Relaxed structures: Fm-3m BaF2(111) on P-3c1 Mg4Nb2O9(0001)

4 cells of BaF2(111) on 3 of Mg4Nb2O9(0001), with [01-1] along [1-100]; the film is strained by +2.2% and +2.2% in the plane and −1.7% along its normal. The learned potential PET-MAD placed the film on the substrate, for up to three pairs of terminations. DFT then relaxed up to 6 Å on each side of the interface, with the rest of the substrate held and the rest of the film rigid, and the same atoms of each slab alone.

The interface (24 Ba, 48 F, 36 Mg, 18 Nb and 81 O atoms), relaxed in r2SCAN+rVV10:
207
Lattice="0 8.899 0 -7.7067 -4.4495 0 0 0 53.76" pbc="T T F"
Mg -5.14 2.964 6.727
Mg -0.002 2.964 6.727
Mg -2.571 7.414 6.727
O -5.865 -1.524 7.076
O -3.459 0.128 7.075
O -6.092 1.386 7.072
O -0.954 1.386 7.072
O -3.296 2.925 7.076
O -6.028 4.578 7.075
O -0.89 4.578 7.075
O -3.523 5.835 7.072
O -0.728 7.375 7.076
Nb -5.139 -0.003 7.89
Nb -2.571 4.447 7.89
Nb -0.002 8.896 7.89
Mg -2.57 1.481 8.461
Mg -5.139 5.93 8.461
Mg -0.001 5.93 8.461
O -6.963 -3.145 9.388
O -4.383 -1.299 9.392
O -6.643 -0.008 9.39
O -1.505 -0.008 9.39
O -4.394 1.305 9.388
O -6.952 3.15 9.392
O -1.814 3.15 9.392
O -4.074 4.442 9.39
O -1.825 5.754 9.388
Mg -2.57 -1.484 10.255
Mg -5.139 2.966 10.255
Mg -0.001 2.966 10.255
Nb -5.138 0 10.898
Nb 0 0 10.898
Nb -2.569 4.449 10.898
O -6.107 -1.422 11.71
O -3.422 -0.128 11.71
O -5.885 1.55 11.71
O -0.747 1.55 11.71
O -3.538 3.028 11.71
O -5.991 4.321 11.71
O -0.853 4.321 11.71
O -3.316 5.999 11.71
O -0.969 7.477 11.71
Mg -5.138 -2.966 12.658
Mg -2.569 1.483 12.658
Mg 0 5.933 12.658
Mg -2.569 -1.483 13.114
Mg -5.138 2.966 13.114
Mg 0 2.966 13.114
O -6.738 -3.028 14.063
O -4.391 -1.55 14.063
O -6.853 0.128 14.063
O -1.716 0.128 14.063
O -4.169 1.422 14.063
O -6.96 2.9 14.063
O -1.822 2.9 14.063
O -4.285 4.578 14.063
O -1.6 5.871 14.063
Nb -5.138 0 14.863
Nb 0 0 14.863
Nb -2.569 4.449 14.863
Mg -5.138 -2.966 15.554
Mg -2.569 1.483 15.554
Mg 0 5.933 15.554
O -5.883 -1.291 16.371
O -3.647 0 16.371
O -5.883 1.291 16.371
O -0.746 1.291 16.371
O -3.314 3.158 16.371
O -6.216 4.449 16.371
O -1.078 4.449 16.371
O -3.314 5.741 16.371
O -0.746 7.608 16.371
Mg -2.569 -1.483 17.189
Mg -5.138 2.966 17.189
Mg 0 2.966 17.189
Nb -5.138 0 17.88
Nb 0 0 17.88
Nb -2.569 4.449 17.88
O -6.96 -2.9 18.68
O -4.169 -1.422 18.68
O -6.853 -0.128 18.68
O -1.716 -0.128 18.68
O -4.391 1.55 18.68
O -6.738 3.028 18.68
O -1.6 3.028 18.68
O -4.285 4.321 18.68
O -1.822 5.999 18.68
Mg -5.138 -2.966 19.628
Mg -2.569 1.483 19.628
Mg 0 5.933 19.628
Mg -2.569 -1.483 20.084
Mg -5.138 2.966 20.084
Mg 0 2.966 20.084
O -5.885 -1.55 21.033
O -3.422 0.128 21.033
O -6.107 1.422 21.033
O -0.969 1.422 21.033
O -3.316 2.9 21.033
O -5.991 4.578 21.033
O -0.853 4.578 21.033
O -3.538 5.871 21.033
O -0.747 7.349 21.033
Nb -5.149 0.016 21.843
Nb -2.578 4.432 21.842
Nb -7.687 4.45 21.842
Mg -5.143 -2.932 22.499
Mg -2.537 1.47 22.498
Mg -0.026 5.912 22.499
O -6.969 -3.149 23.342
O -6.632 -0.011 23.343
O -4.355 1.291 23.295
O -6.98 3.127 23.294
O -1.813 3.161 23.343
O -4.078 4.482 23.294
O -4.364 -1.301 23.422
O -1.514 -0.018 23.422
O -1.827 5.771 23.421
Mg -5.138 2.967 24.157
Mg 0.001 2.967 24.284
Mg -2.568 -1.482 24.427
Nb -5.036 0.035 24.847
Nb -2.649 4.521 24.845
Nb -0.02 8.796 24.846
O -5.83 1.569 25.48
O -3.583 3.069 25.483
O -6.002 4.265 25.482
O -6.109 -1.218 25.776
O -3.391 0.034 25.793
O -0.567 1.453 25.776
O -1.027 4.216 25.774
O -3.467 5.947 25.791
O -0.845 7.372 25.79
Mg -5.402 -2.958 26.104
Mg -7.582 1.248 26.102
Mg -2.427 1.713 26.102
F -6.014 -3.432 27.887
F -6.865 0.948 27.883
F -2.523 2.482 27.885
Ba -7.699 -1.485 28.568
F -2.558 7.406 28.713
Ba -4.056 0.578 28.789
Ba -3.599 5.07 28.782
Ba -0.015 7.682 28.786
F -5.286 -1.479 29.628
F -1.204 0.87 29.626
F -5.128 2.959 29.568
F -1.203 5.047 29.632
F -7.698 -1.49 31.387
F -3.878 0.733 31.371
F -7.681 2.995 31.368
F -3.825 5.156 31.366
Ba -5.147 -1.514 32.24
Ba -1.288 0.764 32.241
Ba -5.128 2.961 32.247
Ba -1.245 5.182 32.24
F -6.412 0.736 33.093
F -2.559 2.961 33.093
F -6.412 5.185 33.093
F -2.559 7.41 33.093
F -5.129 -1.487 34.892
F -1.276 0.737 34.892
F -5.129 2.962 34.892
F -1.276 5.187 34.892
Ba -6.413 0.737 35.739
Ba -2.559 2.962 35.739
Ba -6.413 5.186 35.739
Ba -2.559 7.411 35.739
F -7.697 -1.489 36.585
F -3.843 0.736 36.585
F -7.697 2.961 36.585
F -3.843 5.185 36.585
F -6.413 0.737 38.384
F -2.56 2.962 38.384
F -6.413 5.187 38.384
F -2.56 7.412 38.384
Ba -7.697 -1.488 39.231
Ba -3.844 0.737 39.231
Ba -7.697 2.962 39.231
Ba -3.844 5.186 39.231
F -5.128 -1.489 40.078
F -1.274 0.736 40.078
F -5.128 2.961 40.078
F -1.274 5.185 40.078
F -7.698 -1.487 41.876
F -3.845 0.737 41.876
F -7.698 2.962 41.876
F -3.845 5.187 41.876
Ba -5.131 -1.493 42.735
Ba -1.278 0.732 42.735
Ba -5.131 2.957 42.735
Ba -1.278 5.182 42.735
F -6.414 0.738 43.6
F -2.561 2.963 43.6
F -6.414 5.188 43.6
F -2.561 7.413 43.6
F -5.128 -1.488 45.359
F -1.275 0.737 45.359
F -5.128 2.961 45.359
F -1.275 5.186 45.359
Ba -6.411 0.735 46.217
Ba -2.558 2.959 46.217
Ba -6.411 5.184 46.217
Ba -2.558 7.409 46.217
F -7.698 -1.486 46.974
F -3.845 0.739 46.974
F -7.698 2.964 46.974
F -3.845 5.189 46.974

The strained slab of Fm-3m BaF2(111) alone (24 Ba and 48 F atoms), relaxed in r2SCAN+rVV10:
72
Lattice="0 8.899 0 -7.7067 -4.4495 0 0 0 32" pbc="T T F"
F -6.404 0.737 6.513
F -2.552 2.963 6.512
F -6.408 5.188 6.512
F -2.553 7.412 6.514
Ba -7.693 -1.489 7.27
Ba -3.842 0.734 7.269
Ba -7.693 2.963 7.269
Ba -3.837 5.184 7.268
F -5.123 -1.491 8.126
F -1.272 0.736 8.126
F -5.123 2.96 8.124
F -1.268 5.185 8.126
F -7.691 -1.487 9.884
F -3.841 0.736 9.885
F -7.691 2.965 9.885
F -3.835 5.186 9.885
Ba -5.123 -1.491 10.75
Ba -1.272 0.735 10.75
Ba -5.124 2.96 10.75
Ba -1.27 5.186 10.75
F -6.407 0.736 11.607
F -2.554 2.961 11.607
F -6.407 5.185 11.607
F -2.554 7.41 11.607
F -5.124 -1.487 13.406
F -1.271 0.737 13.406
F -5.124 2.962 13.406
F -1.271 5.187 13.406
Ba -6.408 0.737 14.253
Ba -2.554 2.962 14.253
Ba -6.408 5.186 14.253
Ba -2.554 7.411 14.253
F -7.692 -1.489 15.1
F -3.838 0.736 15.1
F -7.692 2.961 15.1
F -3.838 5.185 15.1
F -6.408 0.737 16.898
F -2.555 2.962 16.898
F -6.408 5.187 16.898
F -2.555 7.412 16.898
Ba -7.692 -1.488 17.746
Ba -3.839 0.737 17.746
Ba -7.692 2.962 17.746
Ba -3.839 5.187 17.746
F -5.123 -1.489 18.592
F -1.269 0.736 18.592
F -5.123 2.961 18.592
F -1.269 5.185 18.592
F -7.693 -1.487 20.391
F -3.84 0.737 20.391
F -7.693 2.962 20.391
F -3.84 5.187 20.391
Ba -5.126 -1.493 21.249
Ba -1.273 0.732 21.249
Ba -5.126 2.957 21.249
Ba -1.273 5.182 21.249
F -6.409 0.738 22.114
F -2.556 2.963 22.114
F -6.409 5.188 22.114
F -2.556 7.413 22.114
F -5.123 -1.488 23.874
F -1.27 0.737 23.874
F -5.123 2.961 23.874
F -1.27 5.186 23.874
Ba -6.406 0.735 24.731
Ba -2.553 2.959 24.731
Ba -6.406 5.184 24.731
Ba -2.553 7.409 24.731
F -7.693 -1.486 25.488
F -3.839 0.739 25.488
F -7.693 2.964 25.488
F -3.839 5.189 25.488
